Relaxed structures: amorphous SiO2/HfO2 with an oxide layer of 75% Sc and 25% Eu

Each slab has the added oxide between SiO2 below and HfO2 above. Learned potentials melted, quenched and relaxed it. DFT then relaxed only its middle, for up to 12 steps.

A slab (Eu2Hf24O108Sc6Si24), relaxed in r2SCAN:
164
Lattice="10.5 0 0 0 10.5 0 0 0 28" pbc="T T F"
O 7.79 6.24 5.043
O 10.41 6.859 5.033
O 4.939 6.402 5.094
O 6.233 4.165 5.268
O 9.533 4.225 5.373
O 2.525 7.428 5.417
O 0.733 9.463 5.404
O 2.498 0.951 5.583
Si 6.339 5.727 5.598
Si 9.263 5.832 5.625
O 10.414 1.648 5.689
O 7.831 2.153 5.664
O 5.089 1.95 5.827
Si 0.988 7.881 5.753
Si 1.001 0.464 6.031
Si 6.422 2.822 6.135
Si 9.294 2.764 6.099
Si 3.802 6.824 6.21
Si 3.625 1.691 6.494
O 2.949 3.075 6.981
O 3.467 5.588 7.243
O 6.349 5.993 7.204
O 9.305 6.053 7.249
O 4.55 7.909 7.175
O 0.857 7.606 7.355
O 0.977 0.293 7.636
O 1.061 4.887 7.592
O 3.947 0.714 7.728
O 9.174 3.035 7.722
O 6.599 3.22 7.722
O 7.126 8.416 7.679
Si 2.572 4.368 7.855
Si 5.906 7.375 7.91
Si 0.24 6.236 7.985
O 9.079 9.995 8.368
O 6.504 0.295 8.473
Si 7.905 3.385 8.699
Si 7.565 9.588 8.698
Si 0.113 10.305 8.928
Si 4.985 0.613 9.004
O 2.749 3.919 9.398
O 7.571 4.766 9.479
O 5.66 7.221 9.524
O 0.105 6.242 9.606
O 1.386 9.535 9.675
O 4.11 10.051 9.91
O 5.205 1.903 10.021
O 8.301 2.428 9.964
O 10.153 0.641 10.243
O 7.324 9.166 10.174
O 0.391 3.121 10.264
Si 2.595 10.291 10.486
O 2.372 1.437 10.637
Si 1.993 3.061 10.561
Si 9.703 2.108 10.746
Si 7.487 4.706 11.103
Si 9.971 6.355 11.105
Si 5.628 7.242 11.152
O 9.167 7.697 11.27
Si 5.869 1.99 11.516
O 9.028 5.052 11.562
O 4.167 6.801 11.632
O 6.639 3.437 11.693
O 6.604 5.95 11.674
O 6.788 0.699 11.871
Sc 8.118 9.232 11.871
O 2.362 3.734 11.98
O 2.615 9.631 11.955
O 9.538 2.032 12.322
O 0.681 6.467 12.254
O 6.272 8.268 12.335
O 4.798 1.744 12.768
Eu 3.025 5.783 13.101
Si 2.393 9.539 13.549
Hf 6.009 0.183 13.73
Eu 2.64 2.239 13.699
O 8.126 10.256 13.687
Sc 6.398 6.357 13.839
Si 0.43 7.185 13.751
O 1.296 0.192 13.92
O 1.899 7.987 13.924
O 9.761 8.224 13.939
Sc 9.884 1.182 14.046
O 3.864 4.081 14.245
O 3.851 9.797 14.267
O 4.633 6.831 14.527
O 0.561 2.829 14.693
O 0.462 5.891 14.71
O 6.63 4.641 14.81
O 6.356 1.586 15.123
Sc 8.328 8.876 15.216
O 6.354 9.373 15.232
O 7.602 6.993 15.322
Hf 5.255 3.38 15.454
O 3.618 1.936 15.695
O 8.971 1.102 15.818
Sc 4.556 8.339 15.805
Hf 0.135 4.31 15.899
O 8.772 4.591 16.84
Hf 7.071 0.759 16.938
O 1.748 4.744 16.851
Hf 7.03 5.923 16.922
O 5.282 4.715 17.006
O 8.582 9.616 17.117
O 5.148 10.226 17.169
O 1.654 0.175 17.282
Hf 3.531 0.978 17.387
O 5.703 7.48 17.373
Sc 10.132 0.89 17.494
O 5.619 2.178 17.537
O 3.265 8.351 17.502
O 0.181 2.824 17.742
O 8.271 1.798 18.219
O 0.241 7.835 18.235
O 8.06 6.893 18.29
O 3.225 2.541 18.554
Hf 1.76 4.003 18.642
Hf 1.716 9.054 18.563
Hf 5.05 3.719 18.717
Hf 8.857 3.674 18.654
Hf 5.165 8.886 18.682
Hf 8.946 8.527 18.75
O 6.973 4.511 19.052
O 6.928 9.807 19.115
O 3.494 4.96 19.222
O 3.531 10.15 19.237
O 10.415 10.199 19.203
O 10.469 4.803 19.263
O 1.732 3.605 20.816
O 5.23 3.604 20.816
O 8.73 3.604 20.817
O 1.728 8.854 20.817
O 5.231 8.855 20.819
O 8.73 8.855 20.819
O 1.732 0.88 21.012
O 5.233 0.879 21.011
O 8.73 0.878 21.016
O 1.734 6.13 21.009
O 5.23 6.129 21.012
O 8.731 6.128 21.015
Hf 3.482 5.015 21.301
Hf 6.98 5.016 21.3
Hf 10.482 5.016 21.3
Hf 3.481 10.267 21.301
Hf 6.981 10.265 21.305
Hf 10.481 10.265 21.303
Hf 1.732 2.352 22.399
Hf 5.232 2.35 22.399
Hf 8.731 2.351 22.401
Hf 1.733 7.6 22.399
Hf 5.231 7.6 22.401
Hf 8.732 7.6 22.401
O 3.482 1.204 22.825
O 6.98 1.203 22.83
O 10.482 1.203 22.826
O 3.481 3.644 22.772
O 6.977 3.642 22.771
O 10.482 3.642 22.77
O 3.482 6.453 22.828
O 6.98 6.454 22.825
O 10.484 6.45 22.825
O 3.477 8.894 22.771
O 6.981 8.893 22.776
O 10.481 8.89 22.774

A slab (Eu2Hf24O108Sc6Si24), relaxed in r2SCAN:
164
Lattice="10.5 0 0 0 10.5 0 0 0 29" pbc="T T F"
O 8.519 3.264 5.437
O 7.074 5.351 5.366
O 4.987 6.878 5.526
O 9.658 9.838 5.557
O 0.181 1.954 5.705
O 0.359 4.674 5.717
O 10.15 7.222 5.728
O 5.812 2.971 5.804
O 3.707 4.437 5.84
O 2.232 6.563 5.795
O 7.643 7.976 5.806
Si 7.146 3.866 6.034
Si 6.57 6.749 6.016
Si 9.993 3.36 6.128
Si 3.713 6.039 6.188
Si 9.18 8.419 6.233
Si 0.732 6.16 6.297
Si 0.029 0.477 6.357
O 3.584 1.677 6.449
Si 4.358 3.107 6.538
O 1.559 10.446 6.565
Si 2.772 0.63 7.407
O 6.54 6.491 7.604
O 9.819 3.483 7.74
O 7.267 3.893 7.659
O 9.779 0.637 7.801
O 3.912 6.239 7.792
O 0.684 6.24 7.927
O 9.44 8.628 7.852
O 3.672 9.899 8.009
O 4.418 3.445 8.108
O 2.139 1.494 8.635
Si 8.556 4.02 8.614
Si 5.299 6.483 8.616
O 8.817 5.601 8.937
Si 9.726 9.904 8.877
O 5.091 8.03 9.247
Si 10.369 5.981 9.284
O 0.825 9.736 9.258
Si 3.705 8.915 9.354
Si 4.502 3.887 9.629
O 5.357 5.293 9.718
O 2.648 7.764 9.81
Si 1.798 0.396 9.871
O 0.506 4.64 9.919
O 8.373 3.339 10.089
O 5.238 2.645 10.34
O 3.045 3.994 10.264
O 0.132 7.202 10.333
O 9.023 10.36 10.25
O 3.188 10.151 10.414
Si 1.682 4.412 11.012
Si 1.635 7.372 11.035
O 0.911 0.893 11.12
Si 9.869 0.514 11.511
Si 8.421 3.196 11.71
O 1.961 5.895 11.657
Si 5.388 2.339 11.907
O 9.185 1.831 12.084
O 1.153 3.376 12.077
O 6.918 2.866 12.224
O 1.767 8.309 12.326
O 5.083 0.919 12.47
O 7.77 8.287 12.696
O 9.813 10.032 12.744
O 4.685 3.569 12.797
O 8.811 4.236 12.871
O 5.096 8.503 12.965
Eu 3.478 9.962 13.236
O 6.083 6.116 13.392
Si 6.397 7.725 13.379
Si 8.861 9.066 13.634
Sc 0.465 4.03 13.838
Sc 6.669 4.204 13.876
Si 3.683 3.521 14.138
O 2.388 4.426 14.175
Sc 1.524 7.355 14.296
O 9.873 8.016 14.301
O 3.479 1.936 14.377
O 0.225 5.723 14.832
O 8.145 9.975 14.787
O 1.999 9.147 14.892
O 6.892 7.799 15.012
O 4.766 4.131 15.244
O 6.946 2.634 15.338
O 3.477 7.05 15.263
O 4.471 10.024 15.3
Sc 9.017 6.492 15.392
Eu 8.782 1.489 15.468
O 10.491 2.963 15.526
O 7.346 5.237 15.504
Sc 5.25 6.288 15.49
Sc 5.016 1.377 15.643
Hf 3.313 8.741 16.426
Hf 7.164 8.991 16.696
O 1.458 7.524 16.924
O 5.372 8.022 16.932
O 6.274 0.286 17.034
O 9.05 7.926 16.962
O 3.692 1.828 17.13
O 9.288 0.041 17.179
Hf 7.305 4.207 17.245
O 9.195 5.323 17.18
Hf 0.254 3.943 17.314
O 2.136 4.691 17.381
O 5.471 5.427 17.39
O 2.015 10.122 17.373
O 8.732 2.749 17.57
Hf 0.287 9.076 17.598
Hf 4.014 3.85 17.824
O 5.929 2.944 17.953
O 0.641 2.334 18.412
O 3.5 7.769 18.511
O 7.209 7.842 18.609
Hf 2.343 1.15 18.7
Hf 1.939 6.455 18.656
Hf 5.324 6.929 18.746
Hf 5.526 1.163 18.78
Hf 9.261 1.218 18.799
Hf 8.963 6.652 18.766
O 7.481 5.184 19.13
O 0.214 7.748 19.08
O 0.253 5.185 19.159
O 3.961 10.472 19.236
O 7.401 0.422 19.286
O 3.807 5.36 19.252
O 0.327 10.448 19.251
O 3.727 2.631 19.353
O 2.089 1.194 20.859
O 5.594 1.191 20.859
O 9.091 1.194 20.862
O 2.088 6.445 20.861
O 5.593 6.441 20.856
O 9.094 6.442 20.856
O 5.592 3.914 21.049
O 2.092 3.915 21.056
O 9.093 3.914 21.058
O 2.091 9.167 21.058
O 5.593 9.163 21.052
O 9.091 9.165 21.053
Hf 0.342 5.03 21.345
Hf 3.842 5.029 21.34
Hf 7.343 5.028 21.339
Hf 0.34 10.281 21.345
Hf 3.842 10.279 21.341
Hf 7.342 10.28 21.343
Hf 2.092 2.442 22.445
Hf 5.592 2.443 22.442
Hf 9.091 2.443 22.449
Hf 2.091 7.693 22.446
Hf 5.592 7.691 22.442
Hf 9.091 7.692 22.442
O 0.341 1.148 22.82
O 3.841 1.146 22.814
O 7.342 1.148 22.819
O 0.339 6.398 22.819
O 3.844 6.396 22.815
O 7.343 6.397 22.812
O 0.342 3.591 22.872
O 3.843 3.588 22.867
O 7.338 3.591 22.869
O 0.339 8.84 22.87
O 3.842 8.838 22.869
O 7.34 8.839 22.869

A slab (Eu2Hf24O108Sc6Si24), relaxed in r2SCAN:
164
Lattice="10.5 0 0 0 10.5 0 0 0 29" pbc="T T F"
O 1.726 0.815 5.369
O 8.563 4.352 5.423
O 8.873 7.211 5.503
O 9.904 9.843 5.49
O 4.494 1.259 5.568
O 7.326 1.817 5.693
O 9.898 2.016 5.728
O 2.766 3.223 5.751
Si 0.227 0.651 6.032
O 5.592 3.574 5.974
O 6.58 5.995 6.032
Si 2.967 1.622 6.062
Si 8.563 2.838 6.109
Si 8.208 5.837 6.079
Si 5.797 2.002 6.236
O 1.761 5.754 6.255
Si 9.53 8.482 6.318
Si 2.728 4.519 6.704
Si 5.654 4.928 6.84
O 0.451 7.987 6.872
O 4.114 5.325 6.966
O 4.323 9.598 7.041
Si 1.43 6.865 7.406
O 8.553 8.902 7.531
O 0.432 0.506 7.647
O 8.64 5.703 7.65
O 2.876 1.287 7.656
O 8.455 3.114 7.722
O 5.712 1.647 7.807
O 2.737 7.598 8.037
O 2.188 3.916 8.119
Si 3.6 8.96 8.221
O 6.353 4.644 8.286
Si 7.969 4.474 8.496
Si 1.719 0.686 8.631
O 0.811 6.047 8.658
O 6.681 10.021 8.949
Si 8.082 9.222 9.029
O 2.433 9.817 9.129
Si 6.317 1.09 9.16
Si 1.858 4.995 9.354
O 4.6 8.24 9.365
O 7.793 1.699 9.642
O 1.478 1.583 9.946
O 8.449 4.494 9.997
O 3.208 5.759 9.972
O 7.66 7.903 10.001
O 9.162 9.984 9.967
Si 4.02 7.123 10.331
O 5.495 1.495 10.563
Si 8.64 0.821 10.692
O 1.134 4.351 10.653
O 5.36 6.823 11.291
Si 0.961 1.219 11.411
O 9.882 1.482 11.39
Si 6.965 7.377 11.374
O 3.17 8.002 11.475
Si 8.138 4.519 11.565
Si 6.362 1.898 11.912
O 6.991 3.406 11.894
O 1.389 10.24 11.857
O 7.581 0.707 11.955
O 7.708 6.032 11.954
Si 0.635 3.959 12.122
O 9.525 4.085 12.291
Si 1.935 8.766 12.296
O 1.295 2.43 12.471
O 6.739 8.503 12.549
O 0.911 7.671 12.768
Sc 4.762 8.157 13.103
O 5.807 1.584 13.375
O 1.253 4.663 13.416
O 2.935 9.157 13.547
Sc 7.267 10.401 14.006
O 4.194 6.626 14.208
O 9.156 9.93 14.391
O 3.41 2.243 14.489
Eu 1.882 6.531 14.475
O 5.25 9.738 14.576
Sc 3.214 0.302 14.692
Sc 1.686 3.058 14.811
O 1.357 0.814 15.489
Eu 5.406 2.542 15.538
O 7.151 1.012 15.752
O 2.209 4.625 15.776
O 6.082 4.629 15.778
O 1.024 8.121 15.844
Hf 10.49 9.802 15.767
O 6.306 7.945 15.932
Hf 5.102 6.311 16.005
Si 5.173 9.295 16.188
O 3.856 8.328 16.406
O 4.056 0.288 16.519
O 9.124 9.912 17.272
O 1.031 2.696 17.538
O 3.619 2.782 17.505
O 3.625 6.127 17.458
O 6.142 9.739 17.533
O 8.747 2.81 17.552
O 8.687 6.155 17.573
O 6.269 2.693 17.704
O 1.054 6.232 17.719
Hf 2.203 7.864 17.721
O 1.322 9.809 17.713
Hf 7.648 1.079 17.76
Hf 2.346 1.163 17.805
O 6.188 6.208 17.835
Sc 2.304 4.472 17.852
Sc 7.53 7.851 17.874
Hf 7.56 4.487 17.98
Hf 10.204 2.776 19.11
Hf 10.133 6.24 19.119
O 3.776 8.14 19.104
Hf 10.266 9.765 19.145
O 3.796 0.886 19.227
Hf 4.875 2.768 19.16
Hf 4.796 6.257 19.241
O 9.103 8.089 19.193
O 9.104 0.966 19.265
Hf 5.024 9.761 19.272
O 3.799 4.5 19.413
O 9.007 4.485 19.404
O 6.381 0.917 19.558
O 1.135 1.073 19.562
O 1.014 4.443 19.59
O 6.319 4.44 19.616
O 1.103 8.013 19.562
O 6.315 8.052 19.625
O 10.43 2.746 21.246
O 10.428 6.247 21.248
O 10.428 9.745 21.247
O 5.18 2.746 21.253
O 5.178 6.248 21.253
O 5.176 9.747 21.253
O 2.459 2.747 21.446
O 7.707 2.747 21.45
O 2.457 6.246 21.447
O 2.455 9.747 21.447
O 7.705 6.25 21.451
O 7.705 9.748 21.45
Hf 1.345 0.997 21.73
Hf 6.594 0.998 21.738
Hf 1.346 4.495 21.731
Hf 6.595 4.497 21.737
Hf 1.343 7.996 21.731
Hf 6.592 7.998 21.74
Hf 3.93 2.745 22.837
Hf 9.183 2.747 22.834
Hf 3.928 6.245 22.837
Hf 9.181 6.247 22.834
Hf 3.928 9.746 22.837
Hf 9.181 9.746 22.834
O 5.225 0.996 23.21
O 10.476 0.998 23.202
O 5.225 4.496 23.207
O 10.477 4.495 23.202
O 5.224 7.997 23.212
O 10.476 7.997 23.205
O 2.783 0.997 23.26
O 8.036 0.998 23.263
O 2.784 4.497 23.261
O 8.037 4.499 23.262
O 2.783 7.997 23.259
O 8.036 7.999 23.263

A slab (Eu2Hf24O108Sc6Si24), relaxed in r2SCAN:
164
Lattice="10.5 0 0 0 10.5 0 0 0 29" pbc="T T F"
O 9.453 1.031 5.372
O 2.692 1.472 5.384
O 0.976 9.902 5.364
O 3.265 4.152 5.607
O 4.354 6.725 5.63
O 9.105 8.671 5.571
O 3.424 9.337 5.557
O 8.498 3.562 5.753
Si 9.963 10.041 5.883
O 0.69 3.065 6.002
O 5.934 4.643 6.042
Si 2.359 10.477 5.979
Si 2.338 2.895 6.134
O 8.193 6.123 6.097
Si 9.647 2.476 6.167
Si 4.397 5.188 6.245
Si 4.208 8.184 6.377
Si 7.524 4.675 6.482
Si 8.807 7.499 6.704
O 5.645 8.907 6.655
O 9.979 10.101 7.505
O 2.252 0.192 7.611
O 10.143 7.243 7.567
O 9.347 2.107 7.73
O 2.799 2.696 7.691
O 3.351 7.867 7.73
O 3.961 5.355 7.813
O 7.769 8.031 7.811
Si 6.704 9.219 7.84
O 7.481 0.161 7.857
O 7.533 4.379 8.068
Si 9.003 0.622 8.287
Si 2.952 1.328 8.556
Si 3.072 6.487 8.565
O 1.5 6.109 8.699
O 4.458 0.77 8.819
Si 0.238 7.076 9.05
O 5.932 9.109 9.235
Si 7.2 4.154 9.636
O 9.255 0.596 9.835
O 6.9 2.571 9.826
O 9.612 6.418 9.949
O 2.192 1.36 9.989
O 0.748 8.37 9.982
Si 5.039 10.235 9.952
O 5.927 5.063 10.102
O 3.621 6.482 10.078
O 8.414 4.357 10.674
O 4.012 9.343 10.825
O 5.917 0.542 11.01
Si 4.806 5.808 10.981
Si 6.745 1.88 11.288
Si 9.382 5.507 11.284
Si 9.438 0.737 11.415
Si 0.574 8.903 11.512
Si 1.833 1.206 11.577
O 0.252 1.606 11.768
O 0.291 4.962 11.837
O 5.382 7.123 11.751
O 9.642 9.654 11.846
O 8.118 1.395 12.034
O 3.953 4.825 11.984
O 1.688 10.048 11.989
Si 4.467 8.434 12.114
O 5.986 2.871 12.267
O 8.614 6.398 12.39
O 2.848 2.035 12.478
O 0.611 7.726 12.659
Eu 1.998 5.714 12.826
O 3.125 7.887 12.83
O 5.305 9.384 13.103
Hf 4.419 3.197 13.335
Sc 9.086 7.596 13.794
Hf 1.826 8.701 14.296
O 4.784 1.436 14.466
O 2.68 4.14 14.494
O 5.152 4.628 14.514
O 10.357 9.044 14.72
O 7.615 8.68 14.822
Hf 5.975 9.931 14.821
O 2.322 7.019 15.097
O 8.552 6.326 15.425
O 0.32 4.27 15.541
O 5.176 7.93 15.535
O 2.789 9.988 15.503
O 7.448 0.708 15.623
Sc 4.017 5.701 15.603
Si 1.809 3.859 15.872
Hf 3.746 1.266 16.137
O 7.958 3.264 16.147
Hf 6.912 7.101 16.229
Sc 9.076 9.658 16.157
O 2.034 2.339 16.436
Sc 9.205 4.718 16.528
Si 7.076 2.026 16.567
O 5.106 10.3 16.606
O 5.47 2.339 16.913
O 2.625 4.782 16.992
Sc 3.87 8.774 16.953
O 5.515 5.845 17.064
O 7.608 8.47 17.436
O 10.333 8.867 17.361
O 7.477 1.465 18.09
O 3.375 0.962 18.218
O 10.316 1.376 18.218
O 7.778 5.235 18.195
O 0.006 5.059 18.263
O 2.36 8.36 18.271
O 4.918 8.548 18.697
Hf 1.601 1.469 18.948
Sc 1.938 5.048 18.965
Hf 5.817 5.209 18.961
Eu 5.38 1.367 19.094
Hf 0.309 8.553 19.162
O 3.903 5.883 19.27
Hf 8.821 1.369 19.524
Hf 7.582 8.549 19.454
Hf 9.114 5.169 19.648
O 9.245 7.257 19.61
O 9.176 9.836 19.617
Hf 3.49 7.772 19.742
O 1.643 3.234 19.824
O 6.001 3.404 19.832
O 9.195 3.232 19.994
O 1.425 6.835 19.985
O 6.538 6.769 19.982
O 1.295 10.255 19.96
O 6.625 10.278 20.008
O 2.644 1.516 21.573
O 7.895 1.516 21.575
O 2.644 5.01 21.571
O 7.894 5.012 21.576
O 2.643 8.515 21.569
O 7.892 8.514 21.574
O 0.117 1.519 21.77
O 5.366 1.511 21.763
O 0.115 5.014 21.767
O 5.366 5.008 21.768
O 0.115 8.515 21.769
O 5.365 8.51 21.765
Hf 1.234 3.267 22.057
Hf 6.484 3.26 22.056
Hf 1.229 6.764 22.053
Hf 6.48 6.76 22.057
Hf 1.231 10.266 22.055
Hf 6.482 10.261 22.056
Hf 3.898 1.51 23.157
Hf 9.147 1.515 23.16
Hf 3.895 5.008 23.157
Hf 9.146 5.013 23.16
Hf 3.893 8.509 23.154
Hf 9.143 8.513 23.159
O 2.603 3.264 23.533
O 7.852 3.264 23.533
O 2.599 6.765 23.524
O 7.849 6.767 23.531
O 2.6 10.261 23.528
O 7.85 10.264 23.531
O 5.045 3.257 23.582
O 10.295 3.266 23.586
O 5.04 6.758 23.581
O 10.291 6.763 23.582
O 5.042 10.26 23.578
O 10.292 10.265 23.581

A slab (Eu2Hf24O108Sc6Si24), relaxed in r2SCAN:
164
Lattice="10.5 0 0 0 10.5 0 0 0 29" pbc="T T F"
O 9.097 1.572 5.275
O 8.231 4.339 5.363
O 7.171 6.848 5.365
O 8.261 9.441 5.42
O 0.413 10.182 5.664
Si 9.341 0.075 5.926
O 5.529 4.785 6.035
Si 7.1 5.345 6.045
O 3.192 10.084 6.016
Si 8.939 3.014 6.066
Si 7.196 8.347 6.053
O 5.653 8.899 6.07
O 5.599 0.946 6.249
O 2.897 3.779 6.488
O 10.487 3.394 6.577
Si 4.717 10.113 6.636
Si 1.708 10.411 6.647
O 1.726 1.472 7.086
O 7.702 2.66 7.09
Si 4.393 4.19 7.093
Si 1.526 3.075 7.152
Si 6.295 1.896 7.387
O 9.164 0.213 7.543
O 7.541 5.536 7.605
O 7.702 8.119 7.582
O 5.116 2.912 7.789
O 1.435 9.415 7.904
O 4.487 10.1 8.245
O 4.138 5.215 8.326
Si 7.386 6.855 8.549
O 6.744 0.899 8.579
O 1.603 3.578 8.685
Si 8.28 0.438 8.864
O 5.848 6.997 9.047
Si 1.547 9.314 9.501
O 9.017 1.687 9.58
Si 4.678 6.017 9.589
O 8.416 6.863 9.773
Si 4.426 10.184 9.86
O 1.076 7.856 10.005
O 8.132 9.834 10.034
O 0.66 0.013 10.143
O 3.508 6.905 10.245
O 3.013 9.463 10.159
Si 1.434 3.764 10.273
O 1.413 5.346 10.441
O 4.222 1.183 10.467
O 5.174 4.981 10.713
O 5.627 9.465 10.653
O 10.498 3.31 10.799
Si 2 6.774 10.767
Si 9.261 2.316 11.036
O 2.647 3.12 11.148
Si 7.112 9.664 11.318
Si 8.312 6.915 11.392
Si 0.658 0.245 11.749
Si 3.355 1.77 11.728
O 7.931 2.904 11.664
O 7.34 5.744 11.853
O 9.776 6.679 11.994
O 7.672 8.289 11.969
O 9.908 1.221 12.149
O 2.097 0.841 12.227
Si 5.793 5.42 12.153
O 1.839 6.808 12.427
O 7.06 0.301 12.466
O 0.46 9.33 12.461
O 4.987 6.641 12.823
Sc 6.563 2.226 12.882
O 4.32 1.76 13.028
Si 0.419 6.162 12.995
O 5.8 4.148 13.152
O 0.274 4.602 13.312
Hf 1.003 8.853 14.247
O 0.269 6.929 14.437
O 7.878 2.8 14.515
Sc 3.977 6.838 14.458
O 8.098 5.647 14.593
O 2.982 8.744 14.621
Hf 9.505 4.176 14.749
O 3.187 5.019 14.784
O 1.034 0.237 14.851
Eu 9.308 0.791 15.029
Sc 6.503 4.5 15.028
Eu 3.216 0.716 15.07
O 9.561 9.061 15.132
O 10.306 2.65 15.648
O 5.076 3.007 15.579
O 5.536 6.166 15.617
Sc 8.907 7.212 15.627
Si 3.633 3.855 15.783
O 2.579 2.65 16.008
O 9.831 5.354 16.366
O 4.619 0.518 17.052
O 4.092 4.599 17.209
O 9.883 0.589 17.275
Sc 0.823 2.343 17.331
O 6.919 4.312 17.297
O 7.19 7.776 17.275
O 1.961 0.471 17.382
O 7.164 0.669 17.352
O 1.792 7.755 17.438
O 9.817 7.8 17.443
O 4.603 7.874 17.425
Sc 5.813 2.327 17.482
O 1.464 4.315 17.671
Hf 5.642 6.096 17.651
Hf 0.547 6.085 17.796
Hf 0.531 9.488 17.843
Hf 5.786 9.495 17.79
O 9.506 2.736 18.58
Hf 8.523 0.881 18.84
O 4.321 2.517 18.822
Hf 3.227 0.789 18.899
Hf 3.032 4.231 18.94
Hf 8.231 4.234 18.916
Hf 3.197 7.774 18.946
Hf 8.402 7.763 18.949
O 9.502 5.877 19.068
O 4.278 6.018 19.165
O 4.351 9.581 19.215
O 9.549 9.551 19.22
O 7.077 2.494 19.345
O 6.995 6.069 19.328
O 1.857 2.406 19.359
O 1.805 6.082 19.441
O 7.036 9.435 19.374
O 1.791 9.469 19.423
O 2.953 0.754 21.027
O 8.204 0.762 21.034
O 2.955 4.258 21.028
O 8.205 4.252 21.033
O 2.954 7.756 21.032
O 8.204 7.756 21.033
O 0.425 0.756 21.222
O 5.677 0.757 21.223
O 0.427 4.258 21.225
O 5.677 4.255 21.226
O 0.425 7.757 21.226
O 5.678 7.756 21.227
Hf 1.541 2.507 21.509
Hf 6.794 2.506 21.519
Hf 1.542 6.007 21.514
Hf 6.791 6.005 21.516
Hf 1.542 9.507 21.513
Hf 6.791 9.508 21.514
Hf 4.205 0.755 22.612
Hf 9.457 0.756 22.617
Hf 4.205 4.254 22.615
Hf 9.457 4.255 22.618
Hf 4.206 7.755 22.616
Hf 9.456 7.756 22.616
O 0.105 2.505 23.038
O 2.911 2.507 22.982
O 5.352 2.504 23.041
O 8.162 2.509 22.996
O 0.103 6.006 23.04
O 2.911 6.007 22.989
O 5.353 6.005 23.041
O 8.162 6.008 22.989
O 0.103 9.506 23.04
O 2.911 9.51 22.987
O 5.352 9.506 23.038
O 8.162 9.51 22.987

A slab (Eu2Hf24O108Sc6Si24), relaxed in r2SCAN:
164
Lattice="10.5 0 0 0 10.5 0 0 0 29" pbc="T T F"
O 8.393 4.509 5.21
O 8.244 7.063 5.2
O 7.973 9.884 5.284
O 0.347 5.81 5.421
O 7.394 2.097 5.552
O 5.726 4.216 5.685
O 3.001 4.612 5.714
Si 9.213 5.822 5.736
O 9.852 1.128 5.888
Si 7.237 3.66 5.988
Si 8.273 8.459 6.041
Si 8.248 0.815 6.06
O 0.649 3.451 6.131
Si 1.443 4.853 6.224
O 4.195 2.248 6.321
Si 4.308 3.884 6.408
O 9.821 8.393 6.478
Si 0.405 1.994 6.768
O 1.873 1.411 7.019
O 1.326 9.439 7.288
Si 3.43 1.327 7.408
O 9.158 5.789 7.363
O 7.431 8.527 7.456
O 3.8 10.243 7.513
O 7.784 0.582 7.614
O 7.485 3.846 7.601
O 1.698 5.361 7.755
Si 0.031 8.687 7.88
O 4.382 4.26 8.012
O 3.086 7.684 8.075
Si 2.68 9.255 8.136
O 10.147 2.132 8.164
Si 8.338 4.94 8.459
Si 7.905 9.722 8.495
Si 1.965 6.646 8.694
O 0.535 7.417 8.751
O 9.495 9.501 8.825
O 3.798 1.893 8.88
Si 4.667 3.252 9.26
O 6.149 2.704 9.548
O 9.382 4.157 9.455
Si 9.765 2.592 9.636
O 7.411 5.718 9.593
O 2.334 9.811 9.598
O 7.013 9.66 9.843
O 8.502 1.707 10.136
O 2.437 6.113 10.103
O 4.364 4.208 10.527
O 0.449 2.25 10.668
Si 7.081 2.167 10.751
O 5.885 7.488 10.766
Si 7.121 6.444 11.047
Si 6.035 9.097 11.037
Si 2.969 10.131 11.032
Si 3.163 5.128 11.145
O 4.548 9.757 11.052
O 2.78 1.213 11.397
O 2.134 3.963 11.544
O 6.361 1.08 11.641
Si 1.695 2.428 11.671
O 8.366 7.201 11.689
O 7.473 3.367 11.787
O 2.2 9.12 12.015
O 3.643 6.09 12.318
O 6.39 5.552 12.401
O 6.559 9.173 12.605
Si 6.747 4.046 13.032
Eu 8.892 8.809 13.118
O 1.367 2.299 13.225
Eu 5.745 0.563 13.612
Sc 4.805 6.636 13.728
O 5.573 3.145 13.792
O 0.197 7.344 13.774
Hf 1.701 8.628 13.808
O 0.374 10.096 14.017
O 7.842 4.303 14.211
O 8.005 0.336 14.408
O 3.096 10.421 14.371
O 3.403 7.803 14.67
Hf 1.465 1.165 14.758
O 3.829 5.265 14.816
O 8.462 8.066 15.135
O 10.223 1.946 15.406
Si 8.84 1.154 15.529
Sc 4.396 3.632 15.582
Sc 10.084 6.843 15.639
O 5.545 9.805 15.559
O 5.991 7.084 15.731
Si 7.767 3.948 15.787
O 2.817 2.341 16.092
O 7.794 2.324 16.078
Sc 2.729 6.387 16.13
O 1.289 8.133 16.12
Sc 3.62 9.448 16.063
Hf 7.045 8.791 16.322
O 6.269 4.342 16.36
O 9.024 4.782 16.407
O 1.671 0.062 16.628
O 0.991 5.503 16.568
O 9.14 0.068 16.797
O 3.913 4.874 17.328
O 3.884 7.561 17.449
Hf 5.712 6.095 17.462
O 9.618 7.671 17.552
Hf 0.414 9.337 17.689
O 3.91 0.144 17.763
Hf 2.346 1.526 17.917
Hf 10.458 4.411 17.878
O 6.912 10.404 17.937
O 6.824 7.788 18.06
O 7.388 5.415 18.419
O 9.245 2.838 18.452
O 1.627 3.432 18.488
Hf 8.644 0.868 18.632
O 0.53 0.809 18.738
Hf 5.37 0.518 19.001
O 4.052 2.345 19.11
Hf 8.443 7.068 19.066
O 1.652 8.764 19.14
Hf 3.283 4.437 19.211
O 6.9 2.006 19.307
Hf 3.346 7.78 19.357
O 9.301 9.533 19.37
Sc 7.739 3.785 19.468
O 9.85 5.487 19.451
O 4.796 5.923 19.505
O 2.132 6.045 19.808
O 4.921 9.251 19.896
O 7.173 6.602 20.71
O 9.458 7.582 20.901
O 8.9 3.492 21.097
O 3.75 4.004 21.167
Hf 10.176 9.534 21.241
O 3.768 0.625 21.327
O 6.381 0.623 21.276
O 9.088 0.727 21.305
O 6.279 4.07 21.286
O 3.818 7.474 21.291
O 0.996 4.097 21.51
Hf 0.327 6.093 21.493
Hf 5.258 2.351 21.663
Hf 5.364 5.884 21.693
O 1.068 0.438 21.834
Hf 10.426 2.295 21.77
O 1.09 8.042 22.04
Hf 5.165 9.564 22.005
Hf 7.939 7.306 22.364
O 5.964 7.832 22.494
Hf 7.85 3.998 22.688
O 9.243 5.73 22.7
Hf 7.718 0.684 22.841
Hf 2.544 4.1 22.812
O 8.678 9.205 22.803
Hf 2.784 7.447 22.949
Hf 2.644 0.82 22.973
O 3.891 2.421 23.203
O 6.612 2.437 23.171
O 3.969 5.712 23.212
O 6.813 5.672 23.19
O 9.087 2.354 23.322
O 1.515 5.856 23.254
O 1.413 2.43 23.375
O 3.345 9.402 23.398
O 6.102 10.241 23.58
